Relaxed structures: Im-3m Na(110) on P-3m1 ZrTe2(0001)

10 cells of Na(110) on 9 of ZrTe2(0001), with [1-13] along [1-100]; the film is strained by +1.1% and −0.9% in the plane and +0.0% along its normal. The learned potential PET-MAD placed the film on the substrate, for up to three pairs of terminations. DFT then relaxed up to 6 Å on each side of the interface, with the rest of the substrate held and the rest of the film rigid, and the same atoms of each slab alone.

The interface (Na40Te36Zr18), relaxed in r2SCAN+rVV10:
94
Lattice="0 6.9083 0 -17.9483 -3.4541 0 0 0 34.56" pbc="T T F"
Te -15.96 -2.308 6.533
Te -13.966 1.147 6.533
Te -9.978 1.147 6.533
Te -5.989 1.147 6.533
Te -2.001 1.147 6.533
Te -11.972 4.601 6.533
Te -7.983 4.601 6.533
Te -3.995 4.601 6.533
Te -0.006 4.601 6.533
Zr -15.967 -0.015 8.302
Zr -11.979 -0.015 8.302
Zr -7.99 -0.015 8.302
Zr -4.002 -0.015 8.302
Zr -13.973 3.439 8.302
Zr -9.985 3.439 8.302
Zr -5.996 3.439 8.302
Zr -2.007 3.439 8.302
Zr -0.013 6.893 8.302
Te -13.972 -1.155 10.064
Te -9.983 -1.155 10.064
Te -15.966 2.299 10.064
Te -11.977 2.299 10.064
Te -7.989 2.299 10.064
Te -4 2.299 10.064
Te -0.012 2.299 10.064
Te -5.995 5.753 10.064
Te -2.006 5.753 10.064
Te -2.023 1.121 13.231
Te -0.024 4.581 13.229
Te -15.962 -2.306 13.257
Te -11.959 -2.262 13.34
Te -6.017 1.147 13.29
Te -13.954 1.175 13.303
Te -9.974 1.191 13.35
Te -7.995 4.629 13.328
Te -4.02 4.581 13.255
Zr -15.991 0.001 14.989
Zr -4 -0.03 14.993
Zr -5.983 3.443 15.034
Zr -2.012 3.412 14.974
Zr -13.989 3.487 15.034
Zr -0.029 6.877 14.968
Zr -11.975 0.045 15.074
Zr -7.973 0.018 15.076
Zr -9.965 3.497 15.089
Te -16.003 2.305 16.81
Te -3.976 2.261 16.829
Te -0.028 2.257 16.803
Te -2.008 5.704 16.802
Te -14.015 -1.09 16.851
Te -9.981 -1.1 16.942
Te -7.966 2.325 16.914
Te -11.995 2.374 16.899
Te -5.96 5.741 16.866
Na -3.86 -0.055 19.009
Na -1.94 3.304 18.995
Na -5.715 3.488 19.049
Na -0.049 6.505 19.034
Na -12.368 -2.202 19.102
Na -7.492 0.206 19.14
Na -14.136 1.694 19.101
Na -16.055 -1.047 19.184
Na -10.756 0.896 19.266
Na -9.111 3.973 19.286
Na -13.52 -0.135 22.139
Na -17.144 0.743 22.086
Na -0.974 1.121 22.116
Na -4.559 1.732 22.118
Na -15.31 3.728 22.081
Na -2.778 4.906 22.115
Na -6.356 5.447 22.134
Na -9.942 -0.854 22.204
Na -8.139 2.265 22.184
Na -11.734 2.958 22.177
Na -12.648 -1.963 25.113
Na -16.238 -1.272 25.113
Na -3.674 -0.236 25.113
Na -7.263 0.455 25.113
Na -10.853 1.146 25.113
Na -14.443 1.837 25.113
Na -1.879 2.873 25.113
Na -5.469 3.564 25.113
Na -9.058 4.254 25.113
Na -0.084 5.982 25.113
Na -9.956 -0.75 28.069
Na -13.545 -0.059 28.069
Na -17.135 0.632 28.069
Na -0.981 0.977 28.069
Na -4.571 1.668 28.069
Na -8.161 2.359 28.069
Na -11.75 3.05 28.069
Na -15.34 3.74 28.069
Na -2.776 4.777 28.069
Na -6.366 5.467 28.069

The strained slab of Im-3m Na(110) alone (Na40), relaxed in r2SCAN+rVV10:
40
Lattice="0 6.9083 0 -17.9483 -3.4541 0 0 0 22.4" pbc="T T F"
Na -12.657 -1.952 6.765
Na -16.247 -1.262 6.765
Na -3.683 -0.225 6.765
Na -7.272 0.465 6.765
Na -10.862 1.156 6.765
Na -14.452 1.847 6.765
Na -1.888 2.883 6.765
Na -5.478 3.574 6.765
Na -9.067 4.265 6.765
Na -0.093 5.992 6.765
Na -9.965 -0.744 9.724
Na -13.554 -0.053 9.724
Na -17.144 0.638 9.724
Na -0.991 0.983 9.724
Na -4.58 1.674 9.724
Na -8.17 2.365 9.724
Na -11.76 3.056 9.724
Na -15.349 3.747 9.724
Na -2.785 4.783 9.724
Na -6.375 5.474 9.724
Na -12.656 -1.958 12.679
Na -16.246 -1.267 12.679
Na -3.682 -0.231 12.679
Na -7.271 0.46 12.679
Na -10.861 1.151 12.679
Na -14.451 1.842 12.679
Na -1.887 2.878 12.679
Na -5.477 3.569 12.679
Na -9.066 4.26 12.679
Na -0.092 5.987 12.679
Na -9.963 -0.745 15.635
Na -13.553 -0.054 15.635
Na -17.143 0.637 15.635
Na -0.989 0.982 15.635
Na -4.579 1.673 15.635
Na -8.169 2.364 15.635
Na -11.758 3.055 15.635
Na -15.348 3.746 15.635
Na -2.784 4.782 15.635
Na -6.374 5.473 15.635
